Relaxed structures from a DFT study of the gas-phase ligand exchange MoI4 + Al(CH3)3 → Mo(CH3)I3 + Al(CH3)2I

They can include metastable forms and fragments. Learned potentials proposed many of the starting structures.

A free molecule (1 C, 3 H, 3 I and 1 Mo atoms, triplet), relaxed in ωB97X-D3(BJ):
8
pbc="F F F"
Mo -0.617 0.592 0.202
C 0.823 -0.79 -0.268
H 1.813 -0.302 -0.255
H 0.622 -1.198 -1.274
H 0.8 -1.606 0.476
I -2.863 -0.607 0.146
I -0.085 1.479 2.528
I -0.493 2.431 -1.556

A free molecule (1 C, 3 H, 3 I and 1 Mo atoms, singlet), relaxed in ωB97X-D3(BJ):
8
pbc="F F F"
Mo -0.606 0.598 0.202
C 0.813 -0.8 -0.27
H 1.81 -0.326 -0.253
H 0.61 -1.201 -1.278
H 0.779 -1.62 0.47
I -2.884 -0.529 0.165
I -0.059 1.459 2.53
I -0.462 2.419 -1.566

The products' complex (1 Al, 3 C, 9 H, 4 I and 1 Mo atoms, triplet), relaxed in ωB97X-D3(BJ):
18
pbc="F F F"
Mo 0 -1.717 1.613
I -0.571 -1.658 -1.125
I -1 -4.07 1.659
I -1.234 0.649 1.732
I 0.445 -1.579 4.179
Al -0.801 0.925 -0.894
C 0.959 1.742 -1.025
H 1.314 1.745 -2.07
H 0.944 2.789 -0.679
H 1.712 1.204 -0.426
C 2.004 -1.699 1.137
H 2.236 -1.965 0.098
H 2.592 -2.288 1.855
H 2.224 -0.625 1.31
C -2.452 1.54 -1.711
H -2.677 2.583 -1.43
H -2.383 1.505 -2.812
H -3.311 0.918 -1.412

The reactants' complex (1 Al, 3 C, 9 H, 4 I and 1 Mo atoms, triplet), relaxed in ωB97X-D3(BJ):
18
pbc="F F F"
Mo -0.439 -2.514 -1.736
I 1.863 -1.889 -2.56
I -0.427 -4.232 0.113
I -1.638 -3.573 -3.692
I -1.879 -0.459 -1.215
Al 0.049 0.859 0.537
C -1.345 1.776 1.575
H -1.971 2.44 0.955
H -2.015 1.073 2.098
H -0.884 2.413 2.352
C 1.006 1.85 -0.86
H 1.462 1.192 -1.618
H 1.829 2.439 -0.416
H 0.352 2.565 -1.387
C 0.869 -0.748 1.32
H 1.59 -0.426 2.095
H 0.135 -1.398 1.825
H 1.444 -1.369 0.614
